Relaxed structures from a DFT study of ZrSi2 (Cmcm)

They can include metastable forms and reference structures, such as a clean host or a free molecule. Learned potentials proposed many of the starting structures, and made any amorphous part.

A crystal (ZrSi2), relaxed in rev-vdW-DF2:
{"group": "Cmcm", "cell": {"a": 3.698, "b": 14.789, "c": 3.674}, "sites": [["Si", "4c", 0, 0.2503, 0.25], ["Si", "4c", 0, 0.4468, 0.75], ["Zr", "4c", 0, 0.1055, 0.75]]}
